Relaxed crystal structures

La2Cu2O5 (P2/c), relaxed in r2SCAN+U:
{"group": "P2/c", "cell": {"a": 5.62, "b": 5.769, "c": 7.343, "beta": 96.23}, "sites": [["La", "2e", 0, 0.4826, 0.25], ["La", "2f", 0.5, -0.0297, 0.25], ["Cu", "2a", 0, 0, 0], ["Cu", "2b", 0.5, 0.5, 0], ["O", "2e", 0, 0.0729, 0.25], ["O", "4g", 0.2996, 0.2194, 0.9916], ["O", "4g", 0.7602, 0.3194, 0.9426]]}

La2CuO4 (P21/c), relaxed in r2SCAN+U:
{"group": "P2_1/c", "cell": {"a": 3.696, "b": 8.389, "c": 6.862, "beta": 105.28}, "sites": [["La", "4e", 0.3113, 0.3378, 0.1445], ["Cu", "2a", 0, 0, 0], ["O", "4e", 0.1734, 0.0299, 0.3021], ["O", "4e", -0.2838, 0.1948, 0.978]]}

La2MgO4 (Pbam), no spin, relaxed in r2SCAN+U:
{"group": "Pbam", "cell": {"a": 6.009, "b": 9.577, "c": 3.547}, "sites": [["La", "4g", 0.0922, 0.3224, 0], ["Mg", "2b", 0, 0, 0.5], ["O", "4g", 0.2458, 0.0502, 0], ["O", "4h", 0.1199, 0.8045, 0.5]]}
